Relaxed structures: P63/mmc MoSe2(0001) on F-43m BN(110)

8 cells of MoSe2(0001) on 8 of BN(110), with [1-540] along [3-3-2]; the film is strained by +1.3% and −4.1% in the plane and +1.0% along its normal. The learned potential PET-MAD placed the film on the substrate, for up to three pairs of terminations. DFT then relaxed up to 6 Å on each side of the interface, with the rest of the substrate held and the rest of the film rigid, and the same atoms of each slab alone.

The strained slab of P63/mmc MoSe2(0001) alone (32 Mo and 64 Se atoms), relaxed in r2SCAN+rVV10:
96
Lattice="-7.6592 -3.6106 0 5.1061 -7.2211 0 0 0 38.4" pbc="T T F"
Se -0.759 -8.104 7.58
Se -3.95 -7.202 7.58
Se 4.666 -6.751 7.58
Se 1.475 -5.848 7.58
Se -1.717 -4.945 7.58
Se -4.908 -4.043 7.58
Se 0.517 -2.689 7.58
Se -2.674 -1.786 7.58
Mo -2.578 -8.542 9.251
Mo 2.847 -7.189 9.251
Mo -0.345 -6.286 9.251
Mo -3.536 -5.383 9.251
Mo -6.727 -4.481 9.251
Mo 1.89 -4.029 9.251
Mo -1.302 -3.126 9.251
Mo -4.493 -2.224 9.251
Se -0.759 -8.105 10.924
Se -3.95 -7.202 10.924
Se 4.666 -6.751 10.923
Se 1.475 -5.848 10.923
Se -1.716 -4.945 10.923
Se -4.908 -4.043 10.923
Se 0.518 -2.689 10.924
Se -2.674 -1.786 10.924
Se -2.592 -8.543 14.215
Se 2.833 -7.189 14.215
Se -0.358 -6.286 14.215
Se -3.549 -5.384 14.215
Se -6.741 -4.481 14.215
Se 1.876 -4.03 14.215
Se -1.315 -3.127 14.215
Se -4.507 -2.224 14.215
Mo -0.77 -8.107 15.889
Mo -3.962 -7.205 15.889
Mo 4.655 -6.753 15.889
Mo 1.464 -5.851 15.889
Mo -1.727 -4.948 15.889
Mo -4.919 -4.045 15.889
Mo 0.506 -2.691 15.889
Mo -2.685 -1.789 15.889
Se -2.592 -8.543 17.563
Se 2.834 -7.189 17.563
Se -0.358 -6.287 17.563
Se -3.549 -5.384 17.563
Se -6.74 -4.481 17.563
Se 1.876 -4.03 17.563
Se -1.315 -3.127 17.563
Se -4.506 -2.225 17.563
Se -0.773 -8.098 20.847
Se -3.965 -7.196 20.847
Se 4.652 -6.745 20.847
Se 1.461 -5.842 20.847
Se -1.731 -4.939 20.847
Se -4.922 -4.036 20.847
Se 0.503 -2.683 20.847
Se -2.688 -1.78 20.847
Mo -2.595 -8.535 22.521
Mo 2.83 -7.181 22.521
Mo -0.361 -6.278 22.521
Mo -3.552 -5.375 22.521
Mo -6.744 -4.473 22.521
Mo 1.873 -4.022 22.521
Mo -1.319 -3.119 22.521
Mo -4.51 -2.216 22.521
Se -0.774 -8.098 24.194
Se -3.965 -7.195 24.194
Se 4.651 -6.744 24.194
Se 1.46 -5.841 24.194
Se -1.731 -4.938 24.194
Se -4.923 -4.036 24.194
Se 0.503 -2.682 24.194
Se -2.689 -1.779 24.194
Se -2.599 -8.539 27.495
Se 2.826 -7.185 27.495
Se -0.365 -6.282 27.495
Se -3.557 -5.38 27.495
Se -6.748 -4.477 27.495
Se 1.868 -4.026 27.495
Se -1.323 -3.123 27.495
Se -4.514 -2.22 27.495
Mo -0.776 -8.104 29.16
Mo -3.967 -7.201 29.16
Mo 4.649 -6.75 29.16
Mo 1.458 -5.848 29.16
Mo -1.733 -4.945 29.16
Mo -4.925 -4.042 29.16
Mo 0.501 -2.688 29.16
Mo -2.691 -1.786 29.16
Se -2.596 -8.539 30.831
Se 2.829 -7.185 30.831
Se -0.362 -6.283 30.831
Se -3.553 -5.38 30.831
Se -6.745 -4.477 30.831
Se 1.872 -4.026 30.831
Se -1.319 -3.123 30.831
Se -4.511 -2.221 30.831
